Relaxed crystal structures

CdF2 (Fm-3m), relaxed in PBE:
{"group": "Fm-3m", "cell": {"a": 5.482}, "sites": [["Cd", "4a", 0, 0, 0], ["F", "8c", 0.25, 0.25, 0.25]]}

CeO2 (Fm-3m), relaxed in PBE:
{"group": "Fm-3m", "cell": {"a": 5.464}, "sites": [["Ce", "4a", 0, 0, 0], ["O", "8c", 0.25, 0.25, 0.25]]}

Tl2O (Fm-3m), relaxed in PBE:
{"group": "Fm-3m", "cell": {"a": 6.609}, "sites": [["O", "4a", 0, 0, 0], ["Tl", "8c", 0.25, 0.25, 0.25]]}

Li2Pt (Fm-3m), relaxed in PBE:
{"group": "Fm-3m", "cell": {"a": 5.946}, "sites": [["Pt", "4a", 0, 0, 0], ["Li", "8c", 0.25, 0.25, 0.25]]}

HfO2 (P42/nmc), relaxed in PBE:
{"group": "P4_2/nmc", "origin": 1, "cell": {"a": 3.604, "c": 5.264}, "sites": [["Hf", "2a", 0, 0, 0], ["O", "4d", 0, 0.5, 0.1933]]}
